Relaxed structures: P4/mbm Ta3B2(100) on P4/mmm TiAlN2(001) [rock salt (100)]

5 cells of Ta3B2(100) on 12 of TiAlN2(001), with [01-2] along [100]; the film is strained by +4.1% and −2.6% in the plane and −0.1% along its normal. The learned potential PET-MAD placed the film on the substrate, for up to three pairs of terminations. DFT then relaxed up to 6 Å on each side of the interface, with the rest of the substrate held and the rest of the film rigid, and the same atoms of each slab alone.

The strained slab of P4/mbm Ta3B2(100) alone (40 B and 60 Ta atoms), relaxed in r2SCAN+rVV10:
100
Lattice="-8.7701 0 0 -2.9234 -11.6935 0 0 0 25.6" pbc="T T F"
Ta -5.517 -9.5 7.145
Ta -3.176 -7.161 7.146
Ta -9.609 -4.819 7.145
Ta -7.271 -2.486 7.146
Ta -4.929 -0.142 7.146
B -9.278 -10.184 7.943
B -6.939 -7.845 7.943
B -4.6 -5.507 7.943
B -2.262 -3.168 7.943
B -8.692 -0.829 7.943
Ta -2.871 -9.897 8.169
Ta -9.302 -7.559 8.168
Ta -6.963 -5.221 8.169
Ta -4.625 -2.881 8.169
Ta -2.286 -0.543 8.169
Ta -7.263 -9.962 9.118
Ta -4.924 -7.623 9.117
Ta -2.585 -5.285 9.117
Ta -9.017 -2.946 9.118
Ta -6.678 -0.607 9.117
B -4.91 -10.093 9.449
B -2.571 -7.755 9.449
B -9.003 -5.416 9.448
B -6.664 -3.077 9.449
B -4.325 -0.738 9.449
Ta -9.779 -9.543 10.164
Ta -7.44 -7.204 10.164
Ta -5.101 -4.866 10.164
Ta -2.763 -2.527 10.164
Ta -0.424 -0.188 10.164
B -8.169 -11.411 10.871
B -5.83 -9.072 10.871
B -3.491 -6.733 10.871
B -1.152 -4.394 10.871
B -7.584 -2.056 10.871
Ta -5.822 -11.569 11.27
Ta -3.484 -9.23 11.27
Ta -9.915 -6.891 11.27
Ta -7.576 -4.553 11.27
Ta -5.238 -2.214 11.27
Ta -10.207 -11.568 12.165
Ta -7.868 -9.23 12.165
Ta -5.529 -6.891 12.165
Ta -3.191 -4.552 12.165
Ta -0.852 -2.213 12.165
B -3.782 -11.414 12.591
B -10.214 -9.075 12.591
B -7.875 -6.736 12.591
B -5.536 -4.397 12.591
B -3.198 -2.059 12.591
Ta -5.377 -9.575 13.257
Ta -3.039 -7.236 13.257
Ta -9.47 -4.897 13.257
Ta -7.131 -2.559 13.257
Ta -4.793 -0.22 13.257
B -9.31 -10.084 13.905
B -6.971 -7.745 13.905
B -4.633 -5.406 13.905
B -2.294 -3.067 13.905
B -8.725 -0.729 13.905
Ta -2.902 -9.912 14.351
Ta -9.333 -7.574 14.351
Ta -6.994 -5.235 14.351
Ta -4.656 -2.896 14.351
Ta -2.317 -0.557 14.351
Ta -7.262 -9.937 15.228
Ta -4.923 -7.598 15.228
Ta -2.584 -5.259 15.228
Ta -9.016 -2.921 15.228
Ta -6.677 -0.582 15.228
B -4.926 -10.082 15.716
B -2.588 -7.743 15.716
B -9.019 -5.404 15.716
B -6.68 -3.066 15.716
B -4.342 -0.727 15.716
Ta -9.755 -9.577 16.287
Ta -7.417 -7.238 16.287
Ta -5.078 -4.899 16.287
Ta -2.739 -2.561 16.287
Ta -0.4 -0.222 16.287
B -8.185 -11.373 16.972
B -5.846 -9.035 16.972
B -3.507 -6.696 16.972
B -1.169 -4.357 16.972
B -7.6 -2.018 16.972
Ta -5.847 -11.564 17.496
Ta -3.508 -9.225 17.496
Ta -9.94 -6.886 17.496
Ta -7.601 -4.548 17.496
Ta -5.262 -2.209 17.496
Ta -10.227 -11.463 18.247
Ta -7.889 -9.125 18.247
Ta -5.55 -6.786 18.247
Ta -3.211 -4.447 18.247
Ta -0.873 -2.109 18.247
B -3.719 -11.442 18.448
B -10.15 -9.104 18.448
B -7.811 -6.765 18.448
B -5.473 -4.426 18.448
B -3.134 -2.088 18.448
